Relaxed structures: SnSb11

In SnSb11, one Sn atom in 4 was replaced by Ga, Ge or Bi. All runs used one cell of 48 atoms, in which the atoms and the lattice relaxed.

Ga substituting for Sn in SnSb11 (P3m1), 1 in 4, relaxed in r2SCAN:
{"group": "P3m1", "cell": {"a": 8.611, "c": 23.382}, "sites": [["Ga", "1a", 0, 0, 0.9793], ["Sb", "1a", 0, 0, 0.2674], ["Sb", "1a", 0, 0, 0.5], ["Sb", "1a", 0, 0, 0.7709], ["Sb", "1b", "1/3", "2/3", 0.1002], ["Sb", "1b", "1/3", "2/3", 0.3331], ["Sb", "1b", "1/3", "2/3", 0.6018], ["Sb", "1b", "1/3", "2/3", 0.8372], ["Sb", "1c", "2/3", "1/3", 0.1643], ["Sb", "1c", "2/3", "1/3", 0.4343], ["Sb", "1c", "2/3", "1/3", 0.6673], ["Sb", "1c", "2/3", "1/3", 0.9395], ["Sb", "3d", 0.0006, 0.5003, 0.2675], ["Sb", "3d", 0.0008, 0.5004, 0.7704], ["Sb", "3d", 0.1665, 0.333, 0.1662], ["Sb", "3d", 0.1665, 0.3331, 0.4347], ["Sb", "3d", 0.1666, 0.3332, 0.6672], ["Sb", "3d", 0.1676, 0.3352, 0.941], ["Sb", "3d", 0.3313, 0.1657, 0.0991], ["Sb", "3d", 0.3334, 0.1667, 0.3328], ["Sb", "3d", 0.3335, 0.1668, 0.6018], ["Sb", "3d", 0.3349, 0.1675, 0.8361], ["Sb", "3d", 0.5001, 0.0002, 0.4998], ["Sn", "3d", 0.501, 0.0019, 0.0024]]}

Ga substituting for Sn in SnSb11 (P3m1), 1 in 4, relaxed in PBEsol:
{"group": "P3m1", "cell": {"a": 8.546, "c": 22.205}, "sites": [["Ga", "1a", 0, 0, 0.001], ["Sb", "1a", 0, 0, 0.2642], ["Sb", "1a", 0, 0, 0.5026], ["Sb", "1a", 0, 0, 0.7675], ["Sb", "1b", "1/3", "2/3", 0.097], ["Sb", "1b", "1/3", "2/3", 0.3339], ["Sb", "1b", "1/3", "2/3", 0.5997], ["Sb", "1b", "1/3", "2/3", 0.8437], ["Sb", "1c", "2/3", "1/3", 0.1646], ["Sb", "1c", "2/3", "1/3", 0.432], ["Sb", "1c", "2/3", "1/3", 0.6719], ["Sb", "1c", "2/3", "1/3", 0.9345], ["Sb", "3d", 0.0001, 0.5001, 0.5027], ["Sb", "3d", 0.0042, 0.5021, 0.7688], ["Sb", "3d", 0.1599, 0.3198, 0.9377], ["Sb", "3d", 0.1661, 0.3322, 0.1677], ["Sb", "3d", 0.1667, 0.3335, 0.432], ["Sb", "3d", 0.1668, 0.3335, 0.6709], ["Sb", "3d", 0.3267, 0.1634, 0.0942], ["Sb", "3d", 0.3333, 0.1667, 0.8389], ["Sb", "3d", 0.3338, 0.1669, 0.3348], ["Sb", "3d", 0.3343, 0.1671, 0.6002], ["Sb", "3d", 0.5008, 0.0016, 0.2633], ["Sn", "3d", 0.0015, 0.5008, 0.002]]}

Ge substituting for Sn in SnSb11 (P3m1), 1 in 4, relaxed in r2SCAN:
{"group": "P3m1", "cell": {"a": 8.597, "c": 23.368}, "sites": [["Ge", "1a", 0, 0, 0.9977], ["Sb", "1a", 0, 0, 0.2668], ["Sb", "1a", 0, 0, 0.4999], ["Sb", "1a", 0, 0, 0.7701], ["Sb", "1b", "1/3", "2/3", 0.0991], ["Sb", "1b", "1/3", "2/3", 0.3324], ["Sb", "1b", "1/3", "2/3", 0.602], ["Sb", "1b", "1/3", "2/3", 0.8368], ["Sb", "1c", "2/3", "1/3", 0.1638], ["Sb", "1c", "2/3", "1/3", 0.4344], ["Sb", "1c", "2/3", "1/3", 0.6674], ["Sb", "1c", "2/3", "1/3", 0.9384], ["Sb", "3d", 0, 0.5, 0.4998], ["Sb", "3d", 0.0003, 0.5001, 0.2667], ["Sb", "3d", 0.0009, 0.5005, 0.7708], ["Sb", "3d", 0.1597, 0.3194, 0.9411], ["Sb", "3d", 0.1663, 0.3325, 0.1649], ["Sb", "3d", 0.1666, 0.3333, 0.4345], ["Sb", "3d", 0.1667, 0.3334, 0.6676], ["Sb", "3d", 0.3324, 0.1662, 0.8365], ["Sb", "3d", 0.3329, 0.1664, 0.098], ["Sb", "3d", 0.3333, 0.1667, 0.602], ["Sb", "3d", 0.3335, 0.1668, 0.3324], ["Sn", "3d", 0.5001, 0.0003, 0.0003]]}

Ge substituting for Sn in SnSb11 (P3m1), 1 in 4, relaxed in PBEsol:
{"group": "P3m1", "cell": {"a": 8.554, "c": 22.245}, "sites": [["Ge", "1a", 0, 0, 0.0017], ["Sb", "1a", 0, 0, 0.2645], ["Sb", "1a", 0, 0, 0.5025], ["Sb", "1a", 0, 0, 0.767], ["Sb", "1b", "1/3", "2/3", 0.0971], ["Sb", "1b", "1/3", "2/3", 0.3343], ["Sb", "1b", "1/3", "2/3", 0.5999], ["Sb", "1b", "1/3", "2/3", 0.8406], ["Sb", "1c", "2/3", "1/3", 0.1655], ["Sb", "1c", "2/3", "1/3", 0.4324], ["Sb", "1c", "2/3", "1/3", 0.6708], ["Sb", "1c", "2/3", "1/3", 0.9346], ["Sb", "3d", 0, 0.5, 0.5025], ["Sb", "3d", 0.0031, 0.5015, 0.7684], ["Sb", "3d", 0.1586, 0.3173, 0.9379], ["Sb", "3d", 0.1661, 0.3322, 0.1676], ["Sb", "3d", 0.1667, 0.3334, 0.4322], ["Sb", "3d", 0.1669, 0.3338, 0.6704], ["Sb", "3d", 0.331, 0.1655, 0.0955], ["Sb", "3d", 0.3323, 0.1661, 0.8385], ["Sb", "3d", 0.3338, 0.1669, 0.3347], ["Sb", "3d", 0.3339, 0.167, 0.6002], ["Sb", "3d", 0.5002, 0.0005, 0.264], ["Sn", "3d", 0.0008, 0.5004, 0.0019]]}

Bi substituting for Sn in SnSb11 (P3m1), 1 in 4, relaxed in r2SCAN:
{"group": "P3m1", "cell": {"a": 8.64, "c": 23.391}, "sites": [["Bi", "1a", 0, 0, 0.9986], ["Sb", "1a", 0, 0, 0.2682], ["Sb", "1a", 0, 0, 0.5001], ["Sb", "1a", 0, 0, 0.769], ["Sb", "1b", "1/3", "2/3", 0.1003], ["Sb", "1b", "1/3", "2/3", 0.334], ["Sb", "1b", "1/3", "2/3", 0.6015], ["Sb", "1b", "1/3", "2/3", 0.8323], ["Sb", "1c", "2/3", "1/3", 0.1682], ["Sb", "1c", "2/3", "1/3", 0.435], ["Sb", "1c", "2/3", "1/3", 0.6664], ["Sb", "1c", "2/3", "1/3", 0.939], ["Sb", "3d", 0.001, 0.5005, 0.2688], ["Sb", "3d", 0.1665, 0.3331, 0.4351], ["Sb", "3d", 0.1666, 0.3333, 0.6665], ["Sb", "3d", 0.1671, 0.3341, 0.1668], ["Sb", "3d", 0.1709, 0.3417, 0.9358], ["Sb", "3d", 0.333, 0.1665, 0.3335], ["Sb", "3d", 0.3331, 0.1666, 0.6014], ["Sb", "3d", 0.3335, 0.1668, 0.8344], ["Sb", "3d", 0.3376, 0.1688, 0.1021], ["Sb", "3d", 0.5, 0.0001, 0.4999], ["Sb", "3d", 0.5009, 0.0018, 0.7684], ["Sn", "3d", 0.5003, 0.0005, 0.0006]]}

Bi substituting for Sn in SnSb11 (P3m1), 1 in 4, relaxed in PBEsol:
{"group": "P3m1", "cell": {"a": 8.597, "c": 22.257}, "sites": [["Bi", "1a", 0, 0, 0.0003], ["Sb", "1a", 0, 0, 0.2655], ["Sb", "1a", 0, 0, 0.5028], ["Sb", "1a", 0, 0, 0.7666], ["Sb", "1b", "1/3", "2/3", 0.0981], ["Sb", "1b", "1/3", "2/3", 0.3366], ["Sb", "1b", "1/3", "2/3", 0.5999], ["Sb", "1b", "1/3", "2/3", 0.8336], ["Sb", "1c", "2/3", "1/3", 0.1712], ["Sb", "1c", "2/3", "1/3", 0.4329], ["Sb", "1c", "2/3", "1/3", 0.6689], ["Sb", "1c", "2/3", "1/3", 0.9347], ["Sb", "3d", 0.0014, 0.5007, 0.2664], ["Sb", "3d", 0.1665, 0.3331, 0.433], ["Sb", "3d", 0.1666, 0.3332, 0.6696], ["Sb", "3d", 0.167, 0.3341, 0.1693], ["Sb", "3d", 0.1712, 0.3425, 0.9324], ["Sb", "3d", 0.3327, 0.1663, 0.5995], ["Sb", "3d", 0.3328, 0.1664, 0.3357], ["Sb", "3d", 0.3333, "1/6", 0.837], ["Sb", "3d", 0.338, 0.169, 0.1001], ["Sb", "3d", 0.5, 0.0001, 0.5026], ["Sb", "3d", 0.5015, 0.003, 0.7657], ["Sn", "3d", 0.5007, 0.0014, 0.0026]]}
